Relaxed surfaces of W2TiSi3O14 (C2)

Miller indices refer to the conventional cell with roughly a = 12.3 Å, b = 12.3 Å, c = 8.3 Å, beta = 90.2°. A slab's termination, or an adsorbate's site, needn't be the most stable one. Unless it was free, the lattice is the bulk crystal's, which may come from another functional.

A (001) slab (56 O, 12 Si, 4 Ti and 8 W atoms), relaxed in r2SCAN:
80
Lattice="8.7006 0 0 0.1726 8.6989 0 0 0 31.2737" pbc="T T F"
O 4.211 8.635 7.455
W 4.339 0.001 9.107
O 6.102 0.724 9.064
O 8.292 2.904 9.058
O 0.225 0.016 9.152
O 0.971 6.149 9.227
O 2.013 3.795 9.433
O 4.658 4.325 9.432
O 5.255 6.952 9.388
O 3.74 1.793 9.483
O 7.222 5.196 9.483
Ti 7.708 1.253 9.62
W 0.271 4.486 9.776
O 2.862 7.994 9.756
Si 5.685 5.494 9.936
Si 1.316 7.604 9.873
Si 3.483 3.317 9.953
O 7.642 1.333 11.414
O 0.914 7.521 11.435
O 0.26 4.399 11.491
O 5.697 5.454 11.544
O 4.713 0.105 11.572
O 3.403 3.421 11.559
Si 1.313 7.619 12.991
Si 5.699 5.468 13.15
Ti 7.689 1.225 13.211
Si 3.451 3.337 13.164
O 2.853 8.017 13.186
W 4.432 0.025 13.27
O 3.73 1.788 13.559
O 5.25 6.956 13.608
O 0.217 0.022 13.712
O 4.648 4.33 13.675
O 7.211 5.19 13.69
O 1.005 6.191 13.657
O 8.237 2.82 13.837
O 2.006 3.786 13.774
O 6.097 0.714 13.863
W 0.264 4.52 14.058
O 4.262 8.57 15.501
O 0.242 4.628 15.773
W 4.37 8.545 17.216
O 5.912 0.54 17.437
O 8.059 2.638 17.411
O 5.069 6.789 17.5
O 3.562 1.613 17.583
O 4.472 4.159 17.599
O 2.685 7.838 17.616
O 8.868 8.503 17.562
O 1.835 3.609 17.665
O 7.032 5.025 17.715
W 8.781 4.289 18.004
Ti 7.517 1.056 18.063
Si 3.314 3.13 18.124
Si 5.489 5.335 18.11
O 0.822 6.026 18.087
Si 1.251 7.557 18.283
O 3.328 3.131 19.729
O 8.695 4.009 19.701
O 5.407 5.385 19.715
O 1.357 7.955 19.838
O 4.491 8.547 19.783
O 7.41 1.105 19.86
Si 3.289 3.145 21.338
Si 5.508 5.303 21.321
Si 1.266 7.555 21.4
O 0.845 6.017 21.518
W 4.404 8.537 21.497
Ti 7.489 1.038 21.654
O 3.556 1.602 21.79
O 4.478 4.148 21.842
O 7.027 5.016 21.791
O 5.06 6.782 21.841
O 1.839 3.603 21.885
O 2.727 7.871 22.047
O 0.173 8.495 22.122
O 5.827 0.486 22.215
O 8.049 2.633 22.21
W 0.106 4.382 22.167
O 0.177 4.68 23.819

A (110) slab (56 O, 12 Si, 4 Ti and 8 W atoms), relaxed in r2SCAN with the first 38 atoms held:
80
Lattice="8.2321 0 0 -0.0111 8.7006 0 0 0 31.1359" pbc="T T F"
O 2.192 0.881 11.702
O 6.072 0.915 11.676
O 4.1 5.537 12.351
Si 2.494 5.586 12.388
Si 5.707 5.575 12.363
O 1.997 7.101 12.707
O 6.148 7.105 12.662
O 8.191 0.214 13.145
W 1.663 0.167 13.351
W 5.923 0.162 13.393
O 1.982 4.533 13.528
O 6.228 4.543 13.518
O 4.204 0.117 13.572
O 1.939 1.901 14.087
O 6.233 1.91 14.108
O 4.11 3.347 14.498
Si 2.503 3.358 14.537
Si 5.716 3.383 14.548
O 6.487 8.127 15.033
O 1.714 8.143 15.067
O 2.062 3.627 16.072
O 6.212 3.672 16.069
O 4.105 7.542 16.586
Ti 5.897 7.622 16.645
Ti 2.313 7.598 16.668
O 1.722 5.977 17.141
O 6.496 6.011 17.158
W 2.298 4.322 17.844
W 6.558 4.28 17.848
O 4.017 4.502 17.803
O 1.754 0.08 17.895
O 6.478 0.125 17.852
O 0.03 4.073 17.891
O 6.029 2.618 18.529
O 2.149 2.591 18.563
O 4.116 0.864 18.65
Si 2.545 1.073 18.882
Si 5.687 1.092 18.864
O 4.121 8.156 7.278
O 2.163 3.926 7.51
O 6.145 3.924 7.533
Ti 2.418 7.933 7.848
Ti 5.82 7.919 7.86
O 2.18 6.389 8.414
O 6.14 6.38 8.409
O 0.069 4.683 9.025
O 1.946 0.352 9.112
O 6.368 0.361 9.079
W 6.575 4.469 9.121
W 2.369 4.448 9.153
O 4.106 4.498 9.315
O 4.161 1.374 9.955
O 1.937 2.802 9.976
O 6.47 2.789 9.957
Si 2.574 1.379 10.242
Si 5.752 1.403 10.205
O 6.262 5.24 10.895
O 1.934 5.27 10.916
O 2.023 4.941 19.635
O 6.271 4.936 19.61
O 2.163 0.822 20.43
O 6.106 0.838 20.398
O 4.145 4.621 21.131
Si 5.754 4.658 21.136
Si 2.536 4.661 21.156
O 1.992 3.208 21.702
O 6.308 3.206 21.671
Si 2.557 1.675 21.769
Si 5.741 1.678 21.753
O 4.148 1.809 21.88
O 2.049 5.911 22.069
O 6.253 5.89 22.061
O 4.178 7.582 22.736
O 8.192 7.534 22.831
O 2.014 0.689 22.937
O 6.287 0.688 22.914
W 1.709 7.503 23.038
W 5.92 7.497 23.044
O 1.906 7.117 24.662
O 6.007 7.11 24.679

A (021) slab (84 O, 18 Si, 6 Ti and 12 W atoms), relaxed in r2SCAN with the first 48 atoms held:
120
Lattice="11.9702 0 0 -5.5359 10.6303 0 0 0 29.2731" pbc="T T F"
Si -3.008 9.079 11.946
O 4.052 1.958 12.054
O 6.533 6.11 12.11
Ti 9.59 1.465 12.347
O -2.681 5.164 12.266
O 2.399 8.477 12.33
O 6.031 0.071 12.377
O 0.015 4.585 12.375
O -3.508 7.835 12.818
O -2.176 10.105 12.851
W 4.72 0.685 13.322
O 8.301 2.23 13.334
O 10.856 0.714 13.378
O 1.926 6.109 13.519
W 7.58 6.426 13.678
Si 2.318 7.679 13.745
Si 0.731 5.022 13.764
O 5.528 2.154 14.191
O 7.096 4.709 14.221
Ti 7.111 2.933 14.479
O 1.282 3.684 14.505
O 3.733 7.854 14.515
O 2.981 1.496 14.558
O 6.444 7.325 14.6
O -0.399 5.72 14.67
O 1.187 8.345 14.672
O -2.94 6.393 14.912
O -0.534 10.271 14.902
Si 11.016 0.598 14.974
O 0.39 1.332 15.436
O 5.498 9.689 15.411
O 9.772 1.339 15.658
W 1.961 2.324 15.664
Si -1.494 6.364 15.654
Si 0.119 9.005 15.677
O -0.998 7.871 16.045
W 4.848 8.049 16.063
O 7.58 2.635 16.188
O 4.709 6.175 16.25
O 3.177 3.598 16.276
Si 8.844 1.888 16.843
O -1.602 5.398 16.95
O 0.879 9.55 17.007
O 2.282 1.286 17.227
Ti 3.936 4.904 17.244
O 3.635 8.603 17.163
O 0.378 3.51 17.274
O 6.332 8.024 17.272
O 1.224 3.214 7.227
O 5.928 1.216 7.478
O 4.999 7.652 7.545
O 8.057 5.742 7.736
O -3.781 9.26 7.889
Ti -3.454 7.527 8.204
O 7.683 2.944 8.514
O -1.682 7.592 8.628
Si 6.606 1.721 8.815
Si 7.918 4.533 8.833
O 2.026 5.203 8.772
W 1.468 3.559 8.912
O 1.141 1.356 9.104
W 5.248 8.072 9.16
O 5.579 9.878 9.263
Ti -4.55 10.317 9.291
O 7.037 7.633 9.432
O 7.23 0.335 9.57
O 9.305 4.644 9.68
O 3.288 8.692 9.661
O 3.042 2.955 9.837
O -0.097 3.82 9.781
O 6.655 4.928 9.765
O 5.602 2.258 9.975
Si -0.857 7.752 10.025
O 0.568 8.563 10.134
O 4.734 6.697 10.349
O -0.661 6.276 10.607
Si 4.339 2.871 10.749
W 2.122 9.521 10.665
Si 5.679 5.491 10.888
O -1.871 8.539 10.963
W -1.447 4.634 11.109
O -4.102 9.845 11.064
O 10.236 2.747 11.359
O 4.734 4.306 11.408
O 8.834 0.074 11.485
O 9.595 2.992 17.736
O 8.389 0.655 17.765
W -0.918 4.065 18.245
O -3.612 9.483 18.254
O 2.819 5.768 18.351
W 2.082 9.697 18.414
O 5.131 4.306 18.542
Si 7.173 8.444 18.542
Si 2.092 0.439 18.563
O 1.342 8.047 19.062
O 0.132 5.416 19.169
O 7.843 7.078 19.164
O 3.537 0.556 19.399
O 6.427 0.115 19.504
O 0.895 0.907 19.463
Ti 1.559 6.359 19.51
O 6.124 8.953 19.635
O -0.719 2.847 19.661
O 3.478 9.511 19.688
O -2.195 5.024 19.78
Si 5.504 4.226 20.08
O 7.1 4.339 20.334
W 8.311 5.744 20.321
W 5.028 0.913 20.376
Si 4.905 9.577 20.462
Si -0.022 1.665 20.627
O 5.067 2.781 20.687
O 10.784 0.423 20.933
O 4.964 5.573 20.917
O 2.52 6.553 21.199
Si 4.045 6.83 21.226
O 4.67 8.247 21.541
O 5.007 0.2 21.905
O 0.725 2.188 21.855
O 8.536 6.354 21.89

A (010) slab (56 O, 12 Si, 4 Ti and 8 W atoms), relaxed in r2SCAN with the first 29 atoms held:
80
Lattice="8.2321 0 0 -0.0222 12.4259 0 0 0 26.9004" pbc="T T F"
O 0.03 2.823 11.586
O 8.18 9.603 11.586
W 2.298 3.034 11.727
W 6.558 3.001 11.7
W 1.652 9.425 11.7
W 5.912 9.392 11.727
O 4.017 3.191 11.823
O 4.193 9.235 11.823
O 1.722 4.708 12.383
O 6.496 4.72 12.419
O 1.714 7.706 12.419
O 6.487 7.718 12.383
O 4.105 6.213 13.082
Ti 2.313 6.196 13.181
Ti 5.897 6.23 13.181
O 6.282 2.278 13.439
O 1.928 10.148 13.439
O 1.988 2.286 13.461
O 6.222 10.14 13.461
O 4.111 1.533 14.745
O 4.098 10.893 14.745
Si 2.505 1.543 14.806
Si 5.718 1.553 14.781
Si 2.492 10.873 14.781
Si 5.705 10.883 14.806
O 6.239 0.007 14.883
O 1.743 6.182 14.885
O 6.467 6.244 14.885
O 1.971 12.419 14.883
O 6.817 4.277 7.456
O 1.393 8.149 7.456
O 4.198 4.317 8.37
O 4.012 8.109 8.37
Si 5.856 4.545 8.625
Si 2.354 7.881 8.625
O 6.582 0.018 8.759
O 1.628 12.408 8.759
Si 2.86 4.763 9.037
Si 5.35 7.663 9.037
O 2.406 6.247 9.088
O 5.804 6.178 9.088
O 4.116 0 9.861
O 2.055 3.754 9.905
O 6.155 8.672 9.905
Si 5.717 0.023 10.073
O 6.132 3.786 10.052
O 2.077 8.64 10.052
Si 2.493 12.403 10.073
O 2.218 1.335 11.008
O 6.039 1.319 11.049
O 2.171 11.107 11.049
O 5.992 11.091 11.008
O 1.989 2.332 16.106
O 6.379 2.339 16.053
O 1.831 10.087 16.053
O 6.221 10.094 16.106
O 4.105 6.213 16.213
Si 2.478 6.123 16.341
Si 5.732 6.303 16.341
O 2.02 4.801 17.108
O 6.189 7.625 17.108
O 6.25 5.016 17.261
O 1.96 7.409 17.261
O 4.314 3.197 17.541
O 3.896 9.229 17.541
W 6.033 3.193 17.604
W 2.177 9.233 17.604
W 1.67 3.104 17.878
W 6.54 9.322 17.878
O 8.121 3.229 17.986
O 0.089 9.197 17.986
O 1.945 1.184 18.42
O 6.265 11.242 18.42
O 6.128 1.933 18.961
O 2.082 10.493 18.961
Ti 5.546 0.172 19.257
Ti 2.664 12.254 19.257
O 2.244 3.531 19.434
O 5.966 8.895 19.434
O 4.116 0 20.35
